Relaxed structures from a DFT study of the gas-phase silylation Ir(MeCp)(chd) + SiH4 → Ir(SiH3)(chd) + MeCpH; MeCpH: 1-methylcyclopentadiene, chd: 1,3-cyclohexadiene

They can include metastable forms and fragments. Learned potentials proposed many of the starting structures.

The products' complex (12 C, 19 H, 1 Ir and 1 Si atoms, singlet), relaxed in ωB97X-D3(BJ):
33
pbc="F F F"
Ir 0.379 0.028 0.255
C -1.832 -2.412 0.684
H -2.276 -3.076 1.447
H -1.306 -3.036 -0.054
H -2.655 -1.893 0.172
C -0.899 -1.424 1.321
C 0.493 -1.683 1.561
H 1.051 -2.57 1.255
C 1.029 -0.527 2.231
H 2.065 -0.376 2.533
C -0.062 0.393 2.371
H 0.046 1.36 2.865
C -1.347 -0.429 2.392
H -1.553 -0.909 3.371
C 1.769 -0.693 -1.224
H 2.203 -1.69 -1.128
C 2.333 0.441 -0.562
H 3.22 0.355 0.07
C 1.528 1.632 -0.659
H 1.834 2.469 -0.022
C 1.023 2.024 -2.044
H 1.868 2.435 -2.624
H 0.286 2.833 -1.949
C 0.408 0.805 -2.753
H 0.928 0.595 -3.704
H -0.645 0.993 -3.006
C 0.502 -0.427 -1.86
H -0.044 -1.305 -2.222
Si -1.626 1.252 -0.139
H -2.845 0.388 -0.242
H -1.673 2.071 -1.383
H -1.961 2.234 0.941
H -2.239 0.142 2.104
